Relaxed structures from a DFT study of N2H4 adsorbed on Mo(110) precovered with 3.6 Br per nm²

They can include metastable forms and reference structures, such as a clean host or a free molecule. Learned potentials proposed many of the starting structures, and made any amorphous part.

A slab (Br4H4Mo64N2), relaxed in rev-vdW-DF2 with the first 32 atoms held:
74
Lattice="10.9074 0 0 -3.6358 10.2836 0 0 0 22.5" pbc="T T F"
Mo 0 0 6
Mo 2.727 0 6
Mo 5.454 0 6
Mo 8.181 0 6
Mo -0.909 2.571 6
Mo 1.818 2.571 6
Mo 4.545 2.571 6
Mo 7.272 2.571 6
Mo -1.818 5.142 6
Mo 0.909 5.142 6
Mo 3.636 5.142 6
Mo 6.363 5.142 6
Mo -2.727 7.713 6
Mo 0 7.713 6
Mo 2.727 7.713 6
Mo 5.454 7.713 6
Mo 0.909 1.285 8.226
Mo 3.636 1.285 8.226
Mo 6.363 1.285 8.226
Mo 9.089 1.285 8.226
Mo 0 3.856 8.226
Mo 2.727 3.856 8.226
Mo 5.454 3.856 8.226
Mo 8.181 3.856 8.226
Mo -0.909 6.427 8.226
Mo 1.818 6.427 8.226
Mo 4.545 6.427 8.226
Mo 7.272 6.427 8.226
Mo -1.818 8.998 8.226
Mo 0.909 8.998 8.226
Mo 3.636 8.998 8.226
Mo 6.363 8.998 8.226
Mo 0.006 0.001 10.445
Mo 5.45 0.004 10.43
Mo -1.817 5.15 10.443
Mo 3.617 5.16 10.437
Mo 8.186 0.005 10.478
Mo 1.812 2.568 10.459
Mo 4.549 2.575 10.466
Mo 7.278 2.573 10.464
Mo 9.995 2.553 10.465
Mo 0.914 5.14 10.467
Mo 6.358 5.146 10.475
Mo -0.005 7.714 10.473
Mo 2.725 7.725 10.465
Mo 5.451 7.718 10.47
Mo 8.162 7.705 10.462
Mo -0.904 10.279 10.477
Mo 3.735 1.276 12.596
Mo 6.347 1.322 12.634
Mo 0.895 1.36 12.644
Mo 2.748 3.828 12.616
Mo -0.004 3.879 12.583
Mo 5.407 3.9 12.573
Mo 8.122 3.854 12.626
Mo 7.344 6.345 12.647
Mo -0.985 6.433 12.598
Mo 1.86 6.369 12.646
Mo 4.5 6.471 12.639
Mo -1.825 9.014 12.632
Mo 3.566 9.026 12.595
Mo 6.318 8.999 12.643
Mo 9.194 1.203 12.656
Mo 0.924 8.98 12.671
Br 7.867 2.155 14.735
Br 2.458 2.095 14.797
Br 0.295 5.605 14.783
Br 6.043 7.275 14.758
N -1.232 8.953 14.839
N 0.242 9.048 14.85
H -1.505 8.064 15.279
H 0.508 9.938 15.29
H 0.629 8.274 15.41
H -1.626 9.73 15.389

A slab (Br4H4Mo64N2), relaxed in rev-vdW-DF2 with the first 32 atoms held:
74
Lattice="10.9074 0 0 -3.6358 10.2836 0 0 0 22.5" pbc="T T F"
Mo 0 0 6
Mo 2.727 0 6
Mo 5.454 0 6
Mo 8.181 0 6
Mo -0.909 2.571 6
Mo 1.818 2.571 6
Mo 4.545 2.571 6
Mo 7.272 2.571 6
Mo -1.818 5.142 6
Mo 0.909 5.142 6
Mo 3.636 5.142 6
Mo 6.363 5.142 6
Mo -2.727 7.713 6
Mo 0 7.713 6
Mo 2.727 7.713 6
Mo 5.454 7.713 6
Mo 0.909 1.285 8.226
Mo 3.636 1.285 8.226
Mo 6.363 1.285 8.226
Mo 9.089 1.285 8.226
Mo 0 3.856 8.226
Mo 2.727 3.856 8.226
Mo 5.454 3.856 8.226
Mo 8.181 3.856 8.226
Mo -0.909 6.427 8.226
Mo 1.818 6.427 8.226
Mo 4.545 6.427 8.226
Mo 7.272 6.427 8.226
Mo -1.818 8.998 8.226
Mo 0.909 8.998 8.226
Mo 3.636 8.998 8.226
Mo 6.363 8.998 8.226
Mo 7.277 2.586 10.45
Mo 6.378 5.133 10.442
Mo 9.08 5.131 10.45
Mo -0.903 10.272 10.416
Mo 4.524 10.279 10.45
Mo 5.448 0.009 10.468
Mo 1.821 2.569 10.469
Mo 4.549 2.57 10.467
Mo 9.992 2.565 10.457
Mo 3.637 5.145 10.475
Mo 0.897 5.162 10.451
Mo -2.713 7.704 10.479
Mo 0 7.708 10.47
Mo 2.729 7.725 10.461
Mo 5.46 7.708 10.478
Mo -3.633 10.277 10.478
Mo 0.98 1.235 12.605
Mo 3.605 1.336 12.63
Mo 6.417 1.272 12.609
Mo 9.086 1.312 12.619
Mo -0.04 3.815 12.577
Mo 5.476 3.804 12.64
Mo 2.657 3.92 12.623
Mo 8.092 3.911 12.619
Mo 4.509 6.44 12.585
Mo 7.34 6.414 12.639
Mo -1.772 8.978 12.647
Mo 6.276 9.041 12.624
Mo 0.859 9.102 12.589
Mo -0.884 6.397 12.669
Mo 1.866 6.385 12.68
Mo 3.707 8.942 12.665
Br -0.332 2.169 14.741
Br 3.939 3.027 14.761
Br 7.585 8.168 14.763
Br 2.375 9.859 14.772
N -0.242 6.277 14.859
N 1.2 6.571 14.852
H -0.359 5.3 15.16
H 1.322 7.549 15.158
H 1.695 5.954 15.511
H -0.735 6.892 15.524

A slab (Br4H4Mo64N2), relaxed in rev-vdW-DF2 with the first 32 atoms held:
74
Lattice="10.9074 0 0 -3.6358 10.2836 0 0 0 22.5" pbc="T T F"
Mo 0 0 6
Mo 2.727 0 6
Mo 5.454 0 6
Mo 8.181 0 6
Mo -0.909 2.571 6
Mo 1.818 2.571 6
Mo 4.545 2.571 6
Mo 7.272 2.571 6
Mo -1.818 5.142 6
Mo 0.909 5.142 6
Mo 3.636 5.142 6
Mo 6.363 5.142 6
Mo -2.727 7.713 6
Mo 0 7.713 6
Mo 2.727 7.713 6
Mo 5.454 7.713 6
Mo 0.909 1.285 8.226
Mo 3.636 1.285 8.226
Mo 6.363 1.285 8.226
Mo 9.089 1.285 8.226
Mo 0 3.856 8.226
Mo 2.727 3.856 8.226
Mo 5.454 3.856 8.226
Mo 8.181 3.856 8.226
Mo -0.909 6.427 8.226
Mo 1.818 6.427 8.226
Mo 4.545 6.427 8.226
Mo 7.272 6.427 8.226
Mo -1.818 8.998 8.226
Mo 0.909 8.998 8.226
Mo 3.636 8.998 8.226
Mo 6.363 8.998 8.226
Mo 1.806 2.587 10.418
Mo 5.44 7.721 10.442
Mo 2.724 0.001 10.464
Mo 5.462 0.004 10.458
Mo 4.543 2.58 10.469
Mo 7.277 2.583 10.453
Mo 10 2.562 10.47
Mo 0.904 5.146 10.466
Mo 6.356 5.143 10.48
Mo 9.085 5.131 10.46
Mo 3.625 5.155 10.474
Mo -2.724 7.71 10.478
Mo 0.003 7.703 10.457
Mo 2.738 7.727 10.464
Mo 4.54 10.267 10.462
Mo 7.264 10.279 10.463
Mo 0.937 1.237 12.623
Mo 3.579 1.332 12.571
Mo 6.313 1.295 12.614
Mo 9.079 1.311 12.584
Mo 0.042 3.761 12.591
Mo 2.685 3.875 12.639
Mo 1.789 6.424 12.64
Mo 4.476 6.438 12.64
Mo 7.311 6.415 12.583
Mo 0.898 9.081 12.595
Mo 6.34 9.056 12.641
Mo 5.531 3.783 12.65
Mo 8.109 3.911 12.666
Mo -0.954 6.469 12.681
Mo 3.738 8.926 12.664
Mo -1.721 8.957 12.65
Br 9.435 3.008 14.775
Br 4.232 4.685 14.772
N -0.273 6.301 14.848
N 1.184 6.523 14.835
Br -3.031 9.835 14.768
Br 2.408 9.86 14.764
H -0.448 5.351 15.209
H 1.365 7.468 15.205
H 1.651 5.836 15.444
H -0.725 6.981 15.474

A slab (Br4H4Mo64N2), relaxed in rev-vdW-DF2 with the first 32 atoms held:
74
Lattice="10.9074 0 0 -3.6358 10.2836 0 0 0 22.5" pbc="T T F"
Mo 0 0 6
Mo 2.727 0 6
Mo 5.454 0 6
Mo 8.181 0 6
Mo -0.909 2.571 6
Mo 1.818 2.571 6
Mo 4.545 2.571 6
Mo 7.272 2.571 6
Mo -1.818 5.142 6
Mo 0.909 5.142 6
Mo 3.636 5.142 6
Mo 6.363 5.142 6
Mo -2.727 7.713 6
Mo 0 7.713 6
Mo 2.727 7.713 6
Mo 5.454 7.713 6
Mo 0.909 1.285 8.226
Mo 3.636 1.285 8.226
Mo 6.363 1.285 8.226
Mo 9.089 1.285 8.226
Mo 0 3.856 8.226
Mo 2.727 3.856 8.226
Mo 5.454 3.856 8.226
Mo 8.181 3.856 8.226
Mo -0.909 6.427 8.226
Mo 1.818 6.427 8.226
Mo 4.545 6.427 8.226
Mo 7.272 6.427 8.226
Mo -1.818 8.998 8.226
Mo 0.909 8.998 8.226
Mo 3.636 8.998 8.226
Mo 6.363 8.998 8.226
Mo 9.985 2.556 10.436
Mo 0.011 7.725 10.441
Mo 8.182 7.698 10.447
Mo 0.014 0 10.46
Mo 8.175 0.004 10.475
Mo 1.815 2.574 10.472
Mo 4.565 2.57 10.456
Mo 7.256 2.568 10.465
Mo -1.811 5.139 10.467
Mo 0.906 5.144 10.469
Mo 3.638 5.13 10.461
Mo 6.365 5.144 10.458
Mo 2.733 7.723 10.466
Mo 5.458 7.714 10.48
Mo -0.915 10.282 10.459
Mo 1.812 10.279 10.454
Mo 3.599 1.238 12.564
Mo 0.834 1.32 12.635
Mo 9.08 1.326 12.599
Mo 0.058 3.828 12.632
Mo 2.804 3.808 12.627
Mo 8.28 3.869 12.585
Mo 1.751 6.437 12.619
Mo 4.617 6.391 12.626
Mo 7.259 6.443 12.641
Mo -0.944 6.474 12.611
Mo 0.964 8.929 12.619
Mo -1.805 8.999 12.616
Mo 6.391 8.96 12.611
Mo 6.415 1.255 12.7
Mo 5.392 3.901 12.679
Mo 3.551 9.079 12.659
Br 1.532 4.742 14.75
Br 4.851 8.126 14.745
Br 2.171 0.391 14.752
N 5.795 3.331 14.845
Br 8.522 5.534 14.798
N 5.954 1.869 14.852
H 5.037 1.462 15.09
H 6.697 3.742 15.127
H 5.072 3.622 15.518
H 6.641 1.581 15.564
